Relaxed structures from a DFT study of these cases:
- bulk tetragonal (P4mm) PbTiO3; stress-free
- bulk cubic perovskite SrRuO3; stress-free
- a shorted capacitor of tetragonal (P4mm) PbTiO3 (001) between RuO2-ended SrRuO3(001) electrodes; 17 cation planes thick, ending in PbO, cubic perovskite SrRuO3 strained to fit the film, abrupt single-domain model

They can include metastable forms, forms that only their symmetry keeps from distorting, and reference structures, such as a clean host or a free molecule. Many lattices were held, and may come from another functional. Learned potentials proposed many of the starting structures, and made any amorphous part.

A periodic stack of film and electrode (1 Ba, 36 O, 8 Pb, 4 Ru, 3 Sr and 8 Ti atoms), relaxed in r2SCAN+rVV10 with its third lattice vector free:
60
Lattice="3.8785 0 0 0 3.8785 0 0 0 48.2516" pbc="T T T"
Pb 0 0 0.115
O 1.939 0 1.858
O 0 1.939 1.858
Ti 1.939 1.939 2.013
O 1.939 1.939 3.872
Pb 0 0 4.089
O 1.939 0 5.856
O 0 1.939 5.856
Ti 1.939 1.939 6.033
O 1.939 1.939 7.886
Pb 0 0 8.094
O 1.939 0 9.868
O 0 1.939 9.868
Ti 1.939 1.939 10.047
O 1.939 1.939 11.9
Pb 0 0 12.106
O 1.939 0 13.88
O 0 1.939 13.88
Ti 1.939 1.939 14.06
O 1.939 1.939 15.913
Pb 0 0 16.119
O 1.939 0 17.893
O 0 1.939 17.893
Ti 1.939 1.939 18.072
O 1.939 1.939 19.925
Pb 0 0 20.131
O 1.939 0 21.905
O 0 1.939 21.905
Ti 1.939 1.939 22.085
O 1.939 1.939 23.937
Pb 0 0 24.144
O 1.939 0 25.918
O 0 1.939 25.918
Ti 1.939 1.939 26.097
O 1.939 1.939 27.949
Pb 0 0 28.154
O 1.939 0 29.943
O 0 1.939 29.943
Ti 1.939 1.939 30.105
O 1.939 1.939 31.96
Ba 0 0 32.174
O 1.939 0 34.099
O 0 1.939 34.099
Ru 1.939 1.939 34.114
Sr 0 0 36.147
O 1.939 1.939 36.091
O 1.939 0 38.102
O 0 1.939 38.102
Ru 1.939 1.939 38.126
Sr 0 0 40.141
O 1.939 1.939 40.109
O 1.939 0 42.103
O 0 1.939 42.103
Ru 1.939 1.939 42.138
O 1.939 1.939 44.109
Sr 0 0 44.188
O 1.939 0 46.085
O 0 1.939 46.085
Ru 1.939 1.939 46.186
O 1.939 1.939 48.149

A periodic stack of film and electrode (1 Ba, 36 O, 8 Pb, 4 Ru, 3 Sr and 8 Ti atoms), relaxed in r2SCAN+rVV10 with its third lattice vector free:
60
Lattice="3.8785 0 0 0 3.8785 0 0 0 48.6751" pbc="T T T"
O 1.939 0 1.767
O 0 1.939 1.767
Ti 1.939 1.939 2.02
O 1.939 1.939 3.829
Pb 0 0 4.068
O 1.939 0 5.821
O 0 1.939 5.821
Ti 1.939 1.939 6.045
O 1.939 1.939 7.875
Pb 0 0 8.133
O 1.939 0 9.871
O 0 1.939 9.871
Ti 1.939 1.939 10.09
O 1.939 1.939 11.923
Pb 0 0 12.184
O 1.939 0 13.917
O 0 1.939 13.917
Ti 1.939 1.939 14.134
O 1.939 1.939 15.967
Pb 0 0 16.229
O 1.939 0 17.963
O 0 1.939 17.963
Ti 1.939 1.939 18.181
O 1.939 1.939 20.013
Pb 0 0 20.273
O 1.939 0 22.005
O 0 1.939 22.005
Ti 1.939 1.939 22.222
O 1.939 1.939 24.055
Pb 0 0 24.317
O 1.939 0 26.049
O 0 1.939 26.049
Ti 1.939 1.939 26.266
O 1.939 1.939 28.1
Pb 0 0 28.359
O 1.939 0 30.081
O 0 1.939 30.081
Ti 1.939 1.939 30.287
O 1.939 1.939 32.129
Pb 0 0 32.402
O 1.939 0 34.124
O 0 1.939 34.124
Ru 1.939 1.939 34.223
O 1.939 1.939 36.206
Sr 0 0 36.293
O 1.939 0 38.208
O 0 1.939 38.208
Ru 1.939 1.939 38.239
O 1.939 1.939 40.224
Sr 0 0 40.264
O 1.939 0 42.222
O 0 1.939 42.222
Ru 1.939 1.939 42.261
O 1.939 1.939 44.225
Sr 0 0 44.305
O 1.939 0 46.214
O 0 1.939 46.214
Ru 1.939 1.939 46.328
O 1.939 1.939 48.265
Ba 0 0 48.508
